Relaxed structures from a DFT study of one W atom on free-standing pristine monolayer 1H-MoS2, at 6% biaxial tension

They can include metastable forms and reference structures, such as a clean host or a free molecule. Learned potentials proposed many of the starting structures, and made any amorphous part.

A slab (Mo27S54W, net moment 2 μB), relaxed in r2SCAN+rVV10:
82
Lattice="15.1323 8.7367 0 -15.1323 8.7367 0 0 0 17" pbc="T T F"
S 1.861 1.076 6.826
S -6.712 3.88 6.808
S 0.013 3.938 6.79
S 3.42 3.941 6.769
S 6.742 3.894 6.753
S -11.716 6.781 6.79
S -8.361 6.778 6.769
S -5.012 6.757 6.79
S -1.669 6.77 6.812
S 1.688 6.845 6.77
S 5.036 6.843 6.758
S 8.366 6.798 6.787
S -10.01 9.73 6.769
S -6.689 9.679 6.758
S -3.347 9.675 6.783
S 0.003 9.723 6.808
S 6.704 9.739 6.783
S 3.345 9.756 6.79
S -5.062 12.585 6.787
S 5.027 12.645 6.812
S -3.341 3.822 6.875
S 11.689 6.75 6.867
S 10.088 9.703 6.868
S -1.686 12.623 6.869
S 1.637 12.671 6.875
S 13.502 9.657 7.177
S -0.018 15.603 7.178
Mo 3.508 2.026 8.312
Mo -5.036 4.847 8.323
Mo 8.377 4.838 8.274
Mo -8.393 4.86 8.295
Mo -1.656 4.859 8.341
Mo 1.73 4.923 8.27
Mo 5.08 4.905 8.259
Mo -6.692 7.748 8.275
Mo -3.352 7.747 8.295
Mo 9.992 7.724 8.338
Mo -10.005 7.776 8.27
Mo 0.012 7.777 8.296
Mo 3.363 7.806 8.275
Mo 6.688 7.791 8.274
Mo -5.042 10.635 8.274
Mo -1.703 10.637 8.314
Mo -8.345 10.685 8.259
Mo 1.679 10.69 8.323
Mo 5.032 10.699 8.295
Mo 8.359 10.682 8.314
Mo -3.448 13.53 8.338
Mo 3.379 13.612 8.341
Mo 0.3 2.059 8.367
Mo -13.199 7.969 8.366
Mo 11.686 10.667 8.451
Mo -0.052 13.525 8.451
Mo 13.16 7.599 8.62
S -6.738 3.89 9.809
S 6.73 3.887 9.769
S 0.094 3.974 9.819
S 3.44 3.988 9.774
S -11.645 6.834 9.818
S -8.357 6.799 9.784
S -5.034 6.793 9.799
S -1.665 6.81 9.809
S 1.708 6.838 9.785
S 5.035 6.831 9.773
S 8.301 6.768 9.794
S -9.959 9.723 9.774
S -6.7 9.684 9.773
S -3.379 9.666 9.797
S -0.001 9.694 9.81
S 3.365 9.72 9.8
S 6.681 9.716 9.797
S -5.122 12.543 9.793
S 5.064 12.629 9.809
S -3.371 3.921 9.861
S 11.463 6.62 9.938
S 9.936 9.683 9.854
S -1.78 12.502 9.855
S 1.709 12.596 9.861
S 1.977 1.143 9.987
W 15.06 8.695 10.044
S 12.969 9.579 10.245
S -0.356 15.18 10.247

A slab (Mo27S54W), relaxed in r2SCAN+rVV10:
82
Lattice="15.1323 8.7367 0 -15.1323 8.7367 0 0 0 17" pbc="T T F"
S 1.68 1.31 6.883
S -11.477 6.626 6.884
S -0.295 15.362 6.883
S -1.72 0.992 7.01
S -6.706 3.871 6.993
S -3.369 3.897 6.995
S 6.73 3.897 6.995
S -0.037 3.967 6.993
S 3.398 3.967 6.993
S -8.317 6.784 6.994
S -5.02 6.786 6.989
S -1.687 6.822 6.989
S 1.681 6.819 6.993
S 5.048 6.822 6.989
S 8.38 6.786 6.989
S 11.678 6.785 6.993
S -10.052 9.729 7.01
S -6.711 9.705 6.995
S -3.384 9.689 6.989
S -0.011 9.696 6.995
S 3.372 9.696 6.995
S 6.745 9.69 6.989
S 10.072 9.705 6.995
S -1.737 12.546 6.993
S 5.097 12.547 6.994
S -5.066 12.607 6.993
S 1.68 12.577 7.01
Mo -13.453 7.766 7.384
Mo -3.388 1.955 8.496
Mo -0.066 2.055 8.493
Mo 3.427 2.055 8.493
Mo -8.368 4.831 8.496
Mo -5.035 4.854 8.497
Mo -1.7 4.904 8.497
Mo 1.68 4.9 8.495
Mo 5.06 4.905 8.497
Mo 8.395 4.854 8.496
Mo -9.958 7.766 8.494
Mo -6.674 7.755 8.497
Mo -3.364 7.766 8.498
Mo -0.006 7.775 8.496
Mo 3.367 7.775 8.497
Mo 6.724 7.766 8.498
Mo 10.034 7.755 8.497
Mo 13.319 7.765 8.493
Mo -1.718 10.638 8.497
Mo 5.078 10.638 8.498
Mo -8.384 10.692 8.496
Mo -5.05 10.669 8.497
Mo 1.68 10.651 8.496
Mo 8.411 10.669 8.497
Mo -0.067 13.477 8.493
Mo 3.427 13.478 8.494
Mo -3.404 13.567 8.495
W -13.453 7.766 9.6
S -1.721 0.993 9.978
S -6.707 3.872 10
S -3.369 3.897 9.998
S 6.73 3.897 9.998
S -0.034 3.964 9.996
S 3.395 3.964 9.996
S -8.321 6.784 9.997
S -5.02 6.786 10.006
S -1.686 6.821 10.005
S 1.68 6.818 9.999
S 5.047 6.822 10.005
S 8.381 6.786 10.005
S 11.681 6.783 9.997
S -10.051 9.73 9.978
S -6.712 9.705 9.998
S -3.384 9.69 10.005
S -0.01 9.696 9.998
S 3.371 9.696 9.998
S 6.745 9.69 10.006
S 10.073 9.705 9.998
S -1.736 12.55 9.997
S -5.065 12.608 9.999
S 1.68 12.575 9.978
S 5.096 12.55 9.998
S 1.68 1.29 10.116
S -11.495 6.636 10.117
S -0.278 15.372 10.116

A slab (Mo27S54W, net moment 4 μB), relaxed in r2SCAN+rVV10:
82
Lattice="15.1323 8.7367 0 -15.1323 8.7367 0 0 0 17" pbc="T T F"
S -3.366 3.883 6.415
S 3.405 3.883 6.415
S -8.385 6.782 6.399
S -5.032 6.787 6.402
S -1.673 6.802 6.405
S 1.712 6.802 6.405
S 5.07 6.787 6.402
S 8.424 6.782 6.399
S -10.048 9.695 6.406
S -6.7 9.695 6.395
S -3.346 9.701 6.395
S 0.019 9.699 6.398
S 3.385 9.701 6.395
S 6.739 9.695 6.396
S 10.086 9.695 6.407
S -8.38 12.611 6.402
S -5.028 12.603 6.396
S -1.663 12.6 6.402
S 1.701 12.6 6.402
S 5.067 12.603 6.396
S 8.419 12.611 6.402
S -3.354 15.502 6.407
S 0.019 15.495 6.416
S 3.393 15.502 6.407
S 0.019 3.894 6.464
S -13.412 9.685 6.465
S 13.451 9.685 6.465
Mo 0.019 1.931 7.908
Mo -5.044 4.853 7.909
Mo -1.71 4.885 7.915
Mo 1.748 4.885 7.915
Mo 5.083 4.853 7.909
Mo -10.054 7.745 7.903
Mo 10.093 7.745 7.903
Mo -6.706 7.756 7.897
Mo -3.353 7.771 7.899
Mo 0.019 7.771 7.901
Mo 3.392 7.771 7.899
Mo 6.745 7.756 7.897
Mo -11.689 10.686 7.917
Mo -8.367 10.666 7.9
Mo -5.025 10.666 7.894
Mo -1.664 10.665 7.897
Mo 1.703 10.665 7.897
Mo 5.063 10.666 7.894
Mo 8.406 10.666 7.9
Mo 11.728 10.686 7.917
Mo -6.704 13.577 7.897
Mo -3.353 13.561 7.9
Mo 0.019 13.556 7.91
Mo 3.392 13.561 7.9
Mo 6.742 13.577 7.898
Mo -1.676 16.429 7.917
Mo 1.714 16.429 7.917
S -3.379 3.892 9.404
S 3.417 3.892 9.404
S -8.38 6.779 9.398
S -5.035 6.797 9.4
S -1.677 6.824 9.4
S 1.716 6.824 9.399
S 5.073 6.797 9.4
S 8.419 6.779 9.398
S -10.026 9.688 9.401
S -6.695 9.695 9.397
S -3.349 9.705 9.396
S 0.019 9.704 9.397
S 3.388 9.705 9.396
S 6.733 9.695 9.397
S 10.065 9.688 9.401
S -8.37 12.609 9.4
S -5.03 12.598 9.397
S -1.669 12.592 9.4
S 1.708 12.592 9.4
S 5.069 12.598 9.397
S 8.409 12.609 9.4
S -3.371 15.486 9.401
S 0.019 15.479 9.405
S 3.41 15.486 9.401
S 0.02 3.965 9.477
S -13.352 9.65 9.479
S 13.391 9.65 9.48
W 0.019 1.934 10.605

A slab (Mo27S54W), relaxed in r2SCAN+rVV10:
82
Lattice="15.1323 8.7367 0 -15.1323 8.7367 0 0 0 17" pbc="T T F"
S -6.72 3.879 6.846
S 6.718 3.879 6.846
S -5.044 6.798 6.833
S 5.041 6.799 6.834
S -6.725 9.704 6.833
S -3.368 9.707 6.833
S -0.001 9.715 6.846
S 3.366 9.707 6.833
S 6.722 9.704 6.833
S -3.361 3.891 6.894
S -0.001 3.94 6.905
S 3.359 3.891 6.895
S -11.722 6.767 6.905
S -8.391 6.788 6.853
S -1.685 6.814 6.853
S 1.682 6.814 6.854
S 8.389 6.788 6.854
S 11.72 6.767 6.905
S -10.084 9.701 6.895
S 10.082 9.701 6.894
S -5.06 12.609 6.853
S -1.69 12.618 6.894
S 1.688 12.618 6.894
S 5.057 12.609 6.853
S -1.677 0.968 7.146
S 1.675 0.968 7.146
S -0.001 15.537 7.145
Mo -8.385 4.84 8.348
Mo 8.383 4.84 8.348
Mo -6.709 7.767 8.338
Mo -3.374 7.781 8.338
Mo -0.001 7.793 8.348
Mo 3.371 7.78 8.338
Mo 6.707 7.767 8.338
Mo -5.053 10.662 8.338
Mo 5.051 10.662 8.338
Mo -3.452 1.993 8.435
Mo 3.45 1.992 8.436
Mo -5.06 4.88 8.354
Mo -1.684 4.917 8.389
Mo 1.681 4.917 8.389
Mo 5.057 4.88 8.354
Mo -10.035 7.735 8.389
Mo 10.033 7.735 8.389
Mo -8.378 10.678 8.354
Mo -1.698 10.653 8.354
Mo 1.696 10.653 8.354
Mo 8.376 10.677 8.354
Mo -0.001 13.488 8.435
Mo -3.418 13.558 8.389
Mo 3.415 13.558 8.389
Mo -0.001 2.172 8.604
Mo -13.253 7.651 8.604
Mo 13.251 7.65 8.604
S -5.047 6.816 9.844
S 5.044 6.816 9.845
S -6.708 9.698 9.845
S -3.382 9.696 9.844
S 3.379 9.696 9.845
S 6.705 9.698 9.845
S -6.729 3.884 9.852
S 6.727 3.885 9.852
S -3.413 3.971 9.884
S 3.41 3.971 9.884
S -8.344 6.774 9.857
S 8.342 6.774 9.857
S -1.697 6.861 9.856
S 1.694 6.862 9.857
S -9.989 9.706 9.884
S -0.001 9.705 9.852
S 9.987 9.706 9.884
S -1.734 12.533 9.884
S 1.732 12.533 9.884
S -5.095 12.574 9.856
S 5.093 12.574 9.857
S -0.001 4.109 9.967
S -11.575 6.682 9.967
S 11.573 6.682 9.967
W -0.001 0.001 10.056
S -1.977 1.141 10.167
S 1.975 1.14 10.167
S -0.001 15.192 10.166

A slab (Mo27S54W, net moment 4 μB), relaxed in r2SCAN+rVV10:
82
Lattice="15.1323 8.7367 0 -15.1323 8.7367 0 0 0 17" pbc="T T F"
S -0.023 4.171 6.911
S 11.445 6.659 6.887
S 3.667 15.346 6.913
S -1.652 1.065 7.004
S 6.66 3.843 6.999
S -3.375 3.902 6.998
S 3.309 3.897 7.018
S -8.284 6.73 6.985
S 8.26 6.744 6.989
S -5.008 6.8 6.993
S 4.982 6.781 6.992
S -1.705 6.891 6.991
S 1.665 6.903 6.986
S -13.494 9.668 7.016
S -10.082 9.651 7.019
S -6.74 9.677 6.994
S -3.379 9.742 6.994
S 3.375 9.714 6.992
S 6.723 9.667 6.992
S 10.046 9.695 7.002
S -0.014 9.76 6.996
S 5.145 12.533 6.989
S -5.126 12.563 7.001
S 1.74 12.583 7.002
S 8.45 12.588 6.992
S -1.678 12.652 7.009
S 0.257 15.491 6.995
Mo -3.413 1.969 8.498
Mo -0.029 2.445 8.497
Mo 8.319 4.812 8.5
Mo -5.025 4.858 8.499
Mo 4.991 4.85 8.499
Mo -1.705 4.969 8.498
Mo 1.625 5 8.498
Mo -9.946 7.641 8.5
Mo 12.803 7.583 8.499
Mo -6.675 7.739 8.499
Mo 6.645 7.736 8.5
Mo 9.9 7.715 8.5
Mo -3.366 7.816 8.499
Mo -0.015 7.845 8.498
Mo 3.342 7.8 8.499
Mo -8.419 10.637 8.5
Mo -5.083 10.648 8.5
Mo 5.08 10.634 8.499
Mo -11.751 10.68 8.499
Mo -1.701 10.718 8.499
Mo 1.702 10.677 8.499
Mo 8.398 10.652 8.499
Mo 0.064 13.537 8.5
Mo 3.505 13.494 8.499
Mo 6.808 13.537 8.499
Mo -3.47 13.553 8.501
Mo 2.169 16.202 8.5
W -0.064 17.396 8.499
S -1.654 1.062 9.993
S 6.659 3.843 10
S -3.374 3.903 9.998
S 3.309 3.897 9.98
S -8.284 6.73 10.013
S 8.26 6.744 10.011
S -5.008 6.799 10.005
S 4.981 6.781 10.007
S -1.705 6.89 10.006
S 1.664 6.902 10.011
S -13.495 9.67 9.983
S -10.083 9.651 9.98
S -6.74 9.676 10.005
S -3.379 9.741 10.005
S 3.375 9.714 10.006
S 6.723 9.667 10.007
S 10.046 9.695 9.997
S -0.014 9.759 10.002
S 5.145 12.533 10.01
S -5.127 12.563 9.999
S 1.74 12.583 9.997
S 8.45 12.588 10.006
S -1.678 12.652 9.991
S 0.26 15.493 10.003
S -0.023 4.171 10.084
S 11.446 6.659 10.113
S 3.668 15.346 10.087

A slab (Mo27S54W), relaxed in r2SCAN+rVV10:
82
Lattice="15.1323 8.7367 0 -15.1323 8.7367 0 0 0 17" pbc="T T F"
S 11.343 6.618 6.817
S 0.005 4.113 6.917
S -1.668 1.048 6.99
S 6.663 3.848 6.992
S -6.676 3.873 6.993
S -3.36 3.897 6.99
S 3.348 3.874 7.004
S -11.453 6.692 7
S 8.221 6.741 6.952
S -8.257 6.755 7.009
S -4.985 6.798 6.998
S 4.972 6.79 6.978
S -1.683 6.871 6.991
S 1.676 6.866 6.987
S -13.463 9.655 7.039
S -10.047 9.68 7.036
S -6.728 9.676 7.007
S -3.371 9.731 7
S 3.364 9.738 6.985
S 6.715 9.686 6.977
S 10.034 9.706 6.969
S -0.003 9.763 6.998
S -5.154 12.538 6.98
S -1.716 12.626 7.002
S 5.137 12.575 7.005
S 1.717 12.674 7.021
S -0.441 15.515 6.968
Mo 12.792 7.619 8.343
Mo 9.862 7.71 8.448
Mo -0.003 2.37 8.498
Mo -8.312 4.818 8.513
Mo 8.31 4.818 8.485
Mo -5.003 4.857 8.502
Mo -1.68 4.94 8.494
Mo 1.678 4.94 8.5
Mo 5.001 4.857 8.494
Mo -6.637 7.743 8.517
Mo 6.635 7.743 8.48
Mo -3.344 7.804 8.504
Mo -0.001 7.827 8.496
Mo 3.342 7.804 8.489
Mo -5.079 10.649 8.505
Mo 5.077 10.649 8.492
Mo -11.73 10.691 8.522
Mo -8.401 10.661 8.515
Mo -1.703 10.712 8.499
Mo 1.701 10.712 8.495
Mo 8.399 10.662 8.482
Mo 11.726 10.69 8.475
Mo -3.521 13.541 8.464
Mo 3.519 13.54 8.534
Mo -0.001 13.585 8.498
W 0 17.319 8.499
Mo -9.863 7.71 8.552
Mo -12.793 7.619 8.658
S 1.664 1.05 10.008
S -6.665 3.849 10.005
S -3.35 3.874 9.991
S 3.357 3.898 10.006
S 6.674 3.873 10.004
S -8.221 6.741 10.046
S 11.451 6.691 10
S -4.972 6.791 10.017
S 4.981 6.799 9.997
S 8.254 6.755 9.989
S -1.677 6.866 10.005
S 1.681 6.871 10.002
S -10.037 9.707 10.029
S -6.717 9.686 10.02
S -3.365 9.737 10.01
S 3.368 9.731 9.995
S 6.725 9.675 9.99
S 10.045 9.681 9.963
S 13.459 9.654 9.958
S 0.001 9.762 9.995
S 5.152 12.537 10.017
S -5.139 12.574 9.993
S 1.714 12.624 9.994
S -1.719 12.672 9.976
S 0.438 15.515 10.03
S -0.007 4.114 10.077
S -11.344 6.616 10.183

A slab (Mo27S54W, net moment 2 μB), relaxed in r2SCAN+rVV10:
82
Lattice="15.1323 8.7367 0 -15.1323 8.7367 0 0 0 17" pbc="T T F"
S -0.001 4.223 6.883
S -13.159 9.538 6.883
S 13.155 9.537 6.885
S -3.401 3.904 7.011
S 3.4 3.905 7.01
S -8.387 6.783 6.993
S -5.051 6.809 6.995
S 5.05 6.809 6.996
S 8.385 6.783 6.996
S -1.719 6.879 6.993
S 1.717 6.879 6.992
S -9.998 9.697 6.994
S -6.701 9.699 6.99
S -3.37 9.734 6.989
S -0.001 9.732 6.992
S 3.368 9.734 6.988
S 6.7 9.698 6.991
S 9.996 9.696 6.997
S -8.392 12.618 6.997
S -5.066 12.602 6.991
S -1.693 12.608 6.995
S 1.69 12.608 6.994
S 5.064 12.602 6.988
S 8.391 12.616 6.996
S -3.419 15.459 6.996
S -0.002 15.489 7.01
S 3.416 15.459 6.993
Mo -0.002 1.942 7.383
Mo -5.069 4.867 8.497
Mo 5.067 4.867 8.498
Mo -1.747 4.967 8.493
Mo 1.746 4.967 8.492
Mo -10.049 7.743 8.495
Mo 10.047 7.743 8.499
Mo -6.716 7.766 8.497
Mo -3.381 7.817 8.497
Mo -0.001 7.812 8.494
Mo 3.379 7.817 8.497
Mo 6.714 7.766 8.499
Mo -11.64 10.678 8.493
Mo -8.356 10.668 8.498
Mo -5.045 10.678 8.499
Mo -1.688 10.687 8.496
Mo 1.686 10.687 8.495
Mo 5.043 10.678 8.498
Mo 8.353 10.668 8.499
Mo 11.638 10.678 8.495
Mo -3.399 13.55 8.499
Mo -6.732 13.581 8.5
Mo -0.001 13.563 8.496
Mo 3.397 13.55 8.496
Mo 6.73 13.582 8.497
Mo -1.748 16.389 8.495
Mo 1.746 16.389 8.492
W -0.002 1.942 9.599
S -3.402 3.906 9.979
S 3.399 3.905 9.978
S -8.389 6.784 10
S -5.05 6.809 9.998
S 5.047 6.809 9.999
S 8.386 6.784 10.003
S -1.715 6.877 9.996
S 1.713 6.877 9.996
S -10.003 9.695 9.997
S -6.702 9.697 10.007
S -3.367 9.733 10.006
S -0.001 9.73 9.998
S 3.365 9.734 10.005
S 6.699 9.699 10.007
S 10 9.696 10
S -8.394 12.617 10
S -5.066 12.602 10.008
S -1.691 12.607 9.998
S 1.69 12.608 9.997
S 5.063 12.603 10.005
S 8.391 12.618 9.999
S -3.417 15.462 9.999
S 0 15.487 9.978
S 3.415 15.462 9.996
S -0.001 4.203 10.115
S -13.176 9.548 10.115
S 13.174 9.548 10.117

A slab (Mo27S54W, net moment 2 μB), relaxed in r2SCAN+rVV10:
82
Lattice="15.1323 8.7367 0 -15.1323 8.7367 0 0 0 17" pbc="T T F"
S 1.839 1.58 6.751
S -0.449 15.09 6.75
S -1.393 0.804 6.881
S -6.735 3.888 6.998
S -3.329 3.868 6.981
S 0.027 4.084 6.984
S -5.049 6.774 7.016
S -1.684 6.821 7.036
S 8.382 6.783 7.035
S 1.71 6.871 7.044
S 5.071 6.855 7.048
S -6.731 9.683 7.045
S -3.402 9.653 7.048
S 3.38 9.723 7.045
S 6.741 9.721 7.016
S 10.117 9.685 6.98
S -5.096 12.556 7.044
S -3.524 15.407 6.983
S 6.737 3.901 7.061
S 3.461 4.056 7.054
S -8.45 6.813 7.056
S -10.055 9.74 7.06
S -0.01 9.687 7.06
S -1.782 12.447 7.053
S 1.67 12.573 7.059
S 5.006 12.647 7.056
W -14.332 8.274 7.205
S -12.153 7.016 7.395
Mo -3.295 1.902 8.427
Mo 0.133 2.149 8.387
Mo -1.795 16.283 8.386
Mo 3.486 2.117 8.533
Mo -5.031 4.826 8.488
Mo -8.412 4.856 8.525
Mo -1.673 4.879 8.513
Mo 1.718 4.962 8.544
Mo -6.72 7.735 8.536
Mo -3.386 7.733 8.539
Mo 10.07 7.745 8.512
Mo 6.742 7.801 8.539
Mo 5.073 10.688 8.535
Mo 8.437 10.68 8.488
Mo -0.092 13.395 8.532
Mo -3.439 13.504 8.543
Mo 5.094 4.945 8.569
Mo -10.065 7.821 8.59
Mo 0.005 7.774 8.555
Mo 3.389 7.811 8.557
Mo -5.071 10.632 8.557
Mo -1.736 10.588 8.568
Mo -8.383 10.685 8.556
Mo 1.687 10.653 8.556
Mo 3.326 13.541 8.59
Mo -6.73 13.581 8.555
Mo -13.451 7.765 9.311
S -1.583 0.913 9.82
S -3.339 3.806 9.965
S -6.704 3.869 9.996
S 0.02 3.964 10.018
S -5.047 6.731 10.025
S -8.376 6.788 10.046
S -1.694 6.782 10.038
S 8.411 6.812 10.038
S 6.779 9.741 10.025
S 10.166 9.725 9.965
S 5.065 12.595 10.046
S -3.423 15.473 10.017
S 1.744 1.261 10.06
S 6.749 3.899 10.064
S 3.419 4.014 10.062
S 1.702 6.855 10.063
S 5.082 6.87 10.068
S -3.409 9.637 10.068
S -6.729 9.664 10.053
S -0.003 9.678 10.063
S 3.398 9.731 10.053
S -10.052 9.773 10.064
S -1.767 12.504 10.061
S -5.086 12.571 10.063
S 1.641 12.555 10.063
S -0.221 15.331 10.059
S -11.526 6.654 10.25

A slab (Mo27S54W, net moment 2 μB), relaxed in r2SCAN+rVV10:
82
Lattice="15.1323 8.7367 0 -15.1323 8.7367 0 0 0 17" pbc="T T F"
S -0.019 4.179 6.913
S 11.451 6.663 6.887
S 3.668 15.353 6.912
S -1.648 1.072 7.004
S -6.68 3.857 6.993
S -3.371 3.909 7
S 3.313 3.906 7.018
S 6.664 3.85 6.999
S -8.282 6.736 6.986
S -5.006 6.805 6.994
S 4.986 6.789 6.992
S 8.266 6.751 6.989
S -1.702 6.897 6.992
S 1.669 6.91 6.986
S -13.491 9.678 7.015
S -10.079 9.658 7.019
S -6.738 9.682 6.994
S -3.377 9.747 6.994
S 3.378 9.722 6.993
S 6.727 9.674 6.992
S 10.051 9.702 7.002
S -0.01 9.765 6.997
S 5.147 12.54 6.989
S -5.124 12.568 7
S 1.741 12.59 7.002
S -1.676 12.655 7.008
S 0.256 15.5 6.995
Mo -3.408 1.975 8.499
Mo -0.025 2.453 8.499
Mo -8.322 4.806 8.5
Mo 8.323 4.819 8.5
Mo -5.022 4.864 8.5
Mo 4.995 4.858 8.499
Mo -1.702 4.976 8.499
Mo 1.629 5.008 8.499
Mo -9.944 7.648 8.5
Mo 12.813 7.581 8.5
Mo -6.672 7.745 8.5
Mo 6.65 7.744 8.5
Mo 9.908 7.721 8.5
Mo -3.363 7.822 8.5
Mo 3.346 7.808 8.5
Mo -0.011 7.851 8.5
Mo -8.416 10.644 8.5
Mo 5.083 10.641 8.5
Mo -11.747 10.688 8.499
Mo -5.081 10.654 8.5
Mo -1.698 10.722 8.499
Mo 1.705 10.684 8.499
Mo 8.402 10.658 8.5
Mo 0.064 13.543 8.499
Mo 3.505 13.502 8.499
Mo -3.467 13.556 8.5
Mo 2.171 16.209 8.499
W -0.06 17.405 8.498
S -1.648 1.072 9.994
S -6.68 3.857 10.007
S -3.371 3.909 9.999
S 3.313 3.905 9.98
S 6.663 3.85 10
S -8.282 6.737 10.014
S -5.006 6.805 10.006
S 4.986 6.788 10.007
S 8.266 6.751 10.011
S -1.702 6.897 10.007
S 1.669 6.91 10.013
S -13.491 9.677 9.983
S -10.079 9.658 9.98
S -6.738 9.682 10.005
S -3.377 9.747 10.005
S 3.378 9.722 10.006
S 6.726 9.674 10.008
S 10.052 9.702 9.998
S -0.01 9.766 10.002
S 5.146 12.54 10.01
S -5.124 12.568 9.999
S 1.741 12.591 9.997
S -1.675 12.655 9.991
S 0.254 15.5 10.002
S -0.019 4.179 10.086
S 11.452 6.663 10.113
S 3.668 15.353 10.087

A slab (Mo27S54W, net moment 2 μB), relaxed in r2SCAN+rVV10:
82
Lattice="15.1323 8.7367 0 -15.1323 8.7367 0 0 0 17" pbc="T T F"
S -0.016 4.135 6.933
S 3.33 4.135 6.933
S -8.187 6.615 6.93
S -3.629 15.352 6.928
S 1.655 1.237 6.973
S -3.318 3.827 7.004
S -11.537 6.705 6.999
S -4.992 6.737 6.994
S 8.31 6.735 6.993
S -1.703 6.867 6.993
S 5.02 6.863 6.994
S 1.658 6.951 6.989
S -6.808 9.644 7.001
S 10.13 9.642 7.002
S -3.44 9.684 6.993
S 6.762 9.68 6.993
S -0.042 9.773 6.999
S 3.36 9.771 6.999
S -5.187 12.52 6.989
S 5.142 12.549 6.993
S 8.508 12.518 6.988
S -8.493 12.563 7.002
S -1.817 12.556 6.994
S 1.659 12.67 7.021
S -0.268 15.458 6.99
S -10.251 9.613 7.05
S 13.57 9.604 7.05
Mo 0.009 2.355 8.499
Mo 3.302 2.357 8.499
Mo -4.984 4.787 8.5
Mo -1.685 4.936 8.5
Mo 5.002 4.931 8.5
Mo 1.658 5.045 8.5
Mo -9.74 7.479 8.499
Mo -6.669 7.677 8.499
Mo 9.986 7.674 8.5
Mo -3.38 7.768 8.5
Mo 6.699 7.764 8.5
Mo -0.031 7.856 8.5
Mo 3.348 7.855 8.5
Mo -12.09 8.527 8.499
Mo -8.486 10.617 8.499
Mo -5.142 10.611 8.5
Mo 8.463 10.609 8.5
Mo 11.811 10.614 8.5
Mo -1.775 10.658 8.5
Mo 1.659 10.726 8.5
Mo 5.097 10.653 8.5
Mo -6.829 13.524 8.5
Mo -3.547 13.485 8.5
Mo -0.153 13.512 8.5
Mo 3.476 13.502 8.499
Mo 6.868 13.482 8.499
Mo -2.083 16.217 8.5
W 0.291 17.247 8.499
S -10.251 9.613 9.948
S 13.571 9.604 9.949
S 1.655 1.237 10.026
S -3.318 3.827 9.996
S -11.537 6.705 9.999
S -4.992 6.737 10.005
S 8.31 6.735 10.006
S -1.703 6.866 10.006
S 5.02 6.863 10.005
S 1.658 6.951 10.011
S -6.809 9.643 9.999
S 10.13 9.642 9.997
S -3.441 9.684 10.007
S 6.762 9.68 10.007
S -0.041 9.773 10
S 3.36 9.771 10
S -5.187 12.52 10.011
S 5.142 12.549 10.006
S 8.508 12.518 10.011
S -8.494 12.563 9.997
S -1.817 12.556 10.006
S 1.659 12.67 9.978
S -0.268 15.459 10.009
S -0.016 4.135 10.066
S 3.33 4.135 10.066
S -8.188 6.615 10.068
S -3.629 15.352 10.072
